Relaxed structures from a DFT study of F2 adsorbed on Si(100)-(2×1), with one NH2 and one H on each dimer, and every NH2 on the same side of the row

They can include metastable forms and reference structures, such as a clean host or a free molecule. Learned potentials proposed many of the starting structures, and made any amorphous part.

A slab (F2H28N4Si56), relaxed in r2SCAN+rVV10 with the first 32 atoms held:
90
Lattice="10.8715 0 0 0 10.8715 0 0 0 28" pbc="T T F"
H 0.806 0.806 5.006
H 6.239 0.804 5
H 1.912 1.912 5.006
H 7.35 1.914 5
H 3.524 3.524 5.006
H 8.957 3.522 5
H 4.63 4.63 5.006
H 10.068 4.632 5
H 0.804 6.239 5
H 6.242 6.242 5.006
H 7.348 7.348 5.006
H 1.914 7.35 5
H 3.522 8.957 5
H 8.959 8.959 5.006
H 4.632 10.068 5
H 10.066 10.066 5.006
Si 0 0 5.928
Si 5.436 0 5.928
Si 2.718 2.718 5.928
Si 8.154 2.718 5.928
Si 0 5.436 5.928
Si 5.436 5.436 5.928
Si 2.718 8.154 5.928
Si 8.154 8.154 5.928
Si 4.077 1.359 7.287
Si 9.513 1.359 7.287
Si 1.359 4.077 7.287
Si 6.795 4.077 7.287
Si 4.077 6.795 7.287
Si 9.513 6.795 7.287
Si 1.359 9.513 7.287
Si 6.795 9.513 7.287
Si 8.151 0.016 8.645
Si 5.442 2.704 8.641
Si 10.847 2.742 8.648
Si 2.704 5.438 8.645
Si 8.175 5.414 8.641
Si 0.019 8.145 8.638
Si 5.412 8.178 8.644
Si 2.738 10.851 8.649
Si 1.357 1.363 9.931
Si 6.793 6.793 9.918
Si 6.797 1.366 10.036
Si 4.057 4.05 9.964
Si 1.357 6.792 10.037
Si 9.544 9.531 9.955
Si 9.509 4.081 10.082
Si 4.075 9.513 10.084
Si 5.431 5.435 11.243
Si 8.166 8.151 11.228
Si 0.037 0.029 11.303
Si 2.683 2.686 11.309
Si 5.464 0.02 11.442
Si 0.007 5.462 11.449
Si 2.707 8.118 11.448
Si 8.125 2.715 11.453
Si 9.528 1.295 12.721
Si 4.051 1.42 12.748
Si 1.429 4.077 12.731
Si 6.719 4.151 12.726
Si 4.161 6.737 12.727
Si 9.447 6.87 12.719
Si 6.875 9.444 12.691
Si 1.303 9.534 12.742
Si 7.642 5.956 13.923
Si 10.348 8.664 13.948
Si 0.036 2.686 13.995
Si 4.938 3.233 13.964
Si 3.249 4.965 13.984
Si 5.966 7.678 13.954
H 4.054 9.533 13.988
Si 8.616 10.377 13.967
Si 2.997 10.592 13.981
F 1.028 1.709 14.83
N 9.936 3.593 15.058
H 7.965 5.63 15.348
H 10.711 8.274 15.348
H 5.32 2.88 15.365
H 9.017 3.306 15.353
H 10.185 4.499 15.42
N 8.029 10.844 15.53
N 2.984 5.458 15.63
N 5.751 8.15 15.623
F 2.761 10.818 15.556
H 2.488 6.322 15.797
H 5.052 8.864 15.792
H 7.433 10.163 15.987
H 8.69 0.354 16.194
H 2.705 4.76 16.306
H 5.593 7.388 16.271

A slab (F2H28N4Si56), relaxed in r2SCAN+rVV10 with the first 32 atoms held:
90
Lattice="10.8715 0 0 0 10.8715 0 0 0 28" pbc="T T F"
H 0.806 0.806 5.006
H 6.239 0.804 5
H 1.912 1.912 5.006
H 7.35 1.914 5
H 3.524 3.524 5.006
H 8.957 3.522 5
H 4.63 4.63 5.006
H 10.068 4.632 5
H 0.804 6.239 5
H 6.242 6.242 5.006
H 7.348 7.348 5.006
H 1.914 7.35 5
H 3.522 8.957 5
H 8.959 8.959 5.006
H 4.632 10.068 5
H 10.066 10.066 5.006
Si 0 0 5.928
Si 5.436 0 5.928
Si 2.718 2.718 5.928
Si 8.154 2.718 5.928
Si 0 5.436 5.928
Si 5.436 5.436 5.928
Si 2.718 8.154 5.928
Si 8.154 8.154 5.928
Si 4.077 1.359 7.287
Si 9.513 1.359 7.287
Si 1.359 4.077 7.287
Si 6.795 4.077 7.287
Si 4.077 6.795 7.287
Si 9.513 6.795 7.287
Si 1.359 9.513 7.287
Si 6.795 9.513 7.287
Si 8.151 0.016 8.645
Si 5.443 2.704 8.641
Si 10.847 2.742 8.648
Si 2.704 5.438 8.645
Si 8.175 5.414 8.641
Si 0.019 8.146 8.638
Si 5.412 8.179 8.644
Si 2.739 10.851 8.649
Si 1.357 1.362 9.931
Si 6.793 6.794 9.917
Si 6.798 1.366 10.037
Si 4.058 4.05 9.963
Si 1.356 6.792 10.035
Si 9.544 9.532 9.955
Si 9.508 4.08 10.082
Si 4.075 9.514 10.084
Si 5.432 5.434 11.243
Si 8.165 8.152 11.227
Si 0.036 0.03 11.304
Si 2.683 2.686 11.307
Si 5.465 0.02 11.442
Si 0.006 5.462 11.447
Si 2.706 8.118 11.447
Si 8.125 2.716 11.455
Si 9.527 1.295 12.724
Si 4.051 1.42 12.747
Si 1.429 4.078 12.727
Si 6.718 4.151 12.727
Si 4.161 6.737 12.726
Si 9.446 6.869 12.717
Si 6.874 9.444 12.692
Si 1.302 9.533 12.742
Si 7.64 5.958 13.922
Si 10.347 8.661 13.947
Si 0.039 2.689 13.993
Si 4.936 3.233 13.964
Si 3.248 4.965 13.982
Si 5.963 7.678 13.954
H 4.054 9.532 13.984
Si 8.617 10.374 13.969
Si 2.997 10.591 13.979
F 1.028 1.708 14.827
N 9.952 3.607 15.059
H 7.965 5.636 15.348
H 10.709 8.268 15.347
H 5.314 2.878 15.366
H 9.034 3.329 15.363
H 10.205 4.519 15.403
N 8.03 10.833 15.534
N 2.979 5.456 15.629
N 5.747 8.148 15.623
F 2.764 10.815 15.555
H 2.49 6.324 15.796
H 5.042 8.854 15.796
H 7.429 10.151 15.985
H 8.691 0.336 16.202
H 2.686 4.757 16.298
H 5.601 7.383 16.271

A slab (F2H28N4Si56), relaxed in r2SCAN+rVV10 with the first 32 atoms held:
90
Lattice="10.8715 0 0 0 10.8715 0 0 0 28" pbc="T T F"
H 0.806 0.806 5.006
H 6.239 0.804 5
H 1.912 1.912 5.006
H 7.35 1.914 5
H 3.524 3.524 5.006
H 8.957 3.522 5
H 4.63 4.63 5.006
H 10.068 4.632 5
H 0.804 6.239 5
H 6.242 6.242 5.006
H 7.348 7.348 5.006
H 1.914 7.35 5
H 3.522 8.957 5
H 8.959 8.959 5.006
H 4.632 10.068 5
H 10.066 10.066 5.006
Si 0 0 5.928
Si 5.436 0 5.928
Si 2.718 2.718 5.928
Si 8.154 2.718 5.928
Si 0 5.436 5.928
Si 5.436 5.436 5.928
Si 2.718 8.154 5.928
Si 8.154 8.154 5.928
Si 4.077 1.359 7.287
Si 9.513 1.359 7.287
Si 1.359 4.077 7.287
Si 6.795 4.077 7.287
Si 4.077 6.795 7.287
Si 9.513 6.795 7.287
Si 1.359 9.513 7.287
Si 6.795 9.513 7.287
Si 5.461 2.691 8.629
Si 8.178 5.412 8.637
Si 2.685 5.472 8.642
Si 0.007 8.147 8.646
Si 5.408 8.174 8.635
Si 2.724 10.868 8.641
Si 8.155 0.009 8.657
Si 10.863 2.724 8.664
Si 4.093 4.088 9.887
Si 6.807 6.807 9.905
Si 1.324 1.302 9.982
Si 4.034 9.495 10.049
Si 9.569 9.555 9.974
Si 6.794 1.359 10.063
Si 9.512 4.077 10.076
Si 1.347 6.817 10.077
Si 2.709 2.767 11.201
Si 5.449 5.434 11.21
Si 8.16 8.175 11.216
Si 0.155 10.714 11.414
Si 5.449 10.814 11.417
Si 8.191 2.669 11.467
Si 10.856 5.46 11.47
Si 2.691 8.169 11.488
Si 3.813 1.219 12.552
Si 9.626 1.243 12.692
Si 1.412 4.018 12.702
Si 6.806 4.184 12.667
Si 4.167 6.743 12.657
Si 9.43 6.902 12.719
Si 6.865 9.44 12.716
Si 1.49 9.312 13.222
H 4.742 2.049 13.608
Si 3.128 5.058 13.934
Si 7.649 5.981 13.931
Si 5.922 7.664 13.948
Si 2.119 0.557 14.028
Si 0.432 2.285 13.962
Si 5.02 3.594 14.03
Si 10.248 8.665 14.039
Si 8.614 10.425 13.971
F 2.353 8.438 14.44
H 8.004 5.57 15.324
H 2.753 0.501 15.388
N 10.772 2.908 15.481
H 10.366 8.195 15.458
N 8.235 0.11 15.578
H 7.8 1.022 15.642
F 5.383 3.275 15.569
N 2.674 5.449 15.567
N 5.561 8.126 15.59
H 2.428 6.42 15.718
H 4.685 8.62 15.714
H 0.472 3.599 15.948
H 10.327 2.283 16.138
H 7.723 10.332 16.163
H 3.251 5.111 16.324
H 5.632 7.402 16.291

A slab (H28N4Si56), relaxed in r2SCAN+rVV10 with the first 32 atoms held:
88
Lattice="10.8715 0 0 0 10.8715 0 0 0 28" pbc="T T F"
H 0.806 0.806 5.006
H 6.239 0.804 5
H 1.912 1.912 5.006
H 7.35 1.914 5
H 3.524 3.524 5.006
H 8.957 3.522 5
H 4.63 4.63 5.006
H 10.068 4.632 5
H 0.804 6.239 5
H 6.242 6.242 5.006
H 7.348 7.348 5.006
H 1.914 7.35 5
H 3.522 8.957 5
H 8.959 8.959 5.006
H 4.632 10.068 5
H 10.066 10.066 5.006
Si 0 0 5.928
Si 5.436 0 5.928
Si 2.718 2.718 5.928
Si 8.154 2.718 5.928
Si 0 5.436 5.928
Si 5.436 5.436 5.928
Si 2.718 8.154 5.928
Si 8.154 8.154 5.928
Si 4.077 1.359 7.287
Si 9.513 1.359 7.287
Si 1.359 4.077 7.287
Si 6.795 4.077 7.287
Si 4.077 6.795 7.287
Si 9.513 6.795 7.287
Si 1.359 9.513 7.287
Si 6.795 9.513 7.287
Si 8.13 0.024 8.644
Si 5.455 2.697 8.644
Si 10.849 2.741 8.644
Si 8.178 5.414 8.643
Si 2.695 5.458 8.645
Si 0.024 8.128 8.642
Si 5.414 8.178 8.643
Si 2.74 10.852 8.644
Si 1.362 1.364 9.923
Si 4.073 4.075 9.925
Si 6.797 6.795 9.917
Si 9.514 9.51 9.916
Si 6.792 1.362 10.081
Si 9.516 4.08 10.082
Si 1.356 6.791 10.084
Si 4.077 9.515 10.079
Si 5.443 5.431 11.233
Si 8.162 8.147 11.236
Si 0.009 10.863 11.23
Si 2.713 2.723 11.253
Si 8.157 2.718 11.477
Si 0.009 5.424 11.49
Si 2.725 8.148 11.474
Si 5.437 10.87 11.48
Si 9.588 1.278 12.707
Si 4.007 1.432 12.731
Si 6.727 4.149 12.728
Si 4.167 6.729 12.715
Si 9.447 6.862 12.725
Si 6.878 9.442 12.718
Si 1.29 9.573 12.721
Si 1.436 4.004 12.762
Si 2.211 0.499 13.935
Si 4.934 3.224 13.944
Si 7.643 5.95 13.94
Si 10.356 8.668 13.929
Si 0.486 2.188 13.967
Si 3.253 4.954 13.966
Si 5.947 7.674 13.965
Si 8.641 10.393 13.96
H 2.581 0.127 15.341
H 5.3 2.858 15.349
H 8.02 5.572 15.34
H 10.739 8.29 15.328
N 8.124 0.064 15.521
N 10.821 2.425 15.617
N 3.012 5.478 15.617
N 5.624 8.197 15.598
H 5.125 9.074 15.683
H 10.084 3.105 15.758
H 2.372 6.249 15.759
H 8.795 0.605 16.052
H 7.651 10.264 16.111
H 5.177 7.51 16.193
H 0.661 2.557 16.323
H 2.831 4.766 16.311
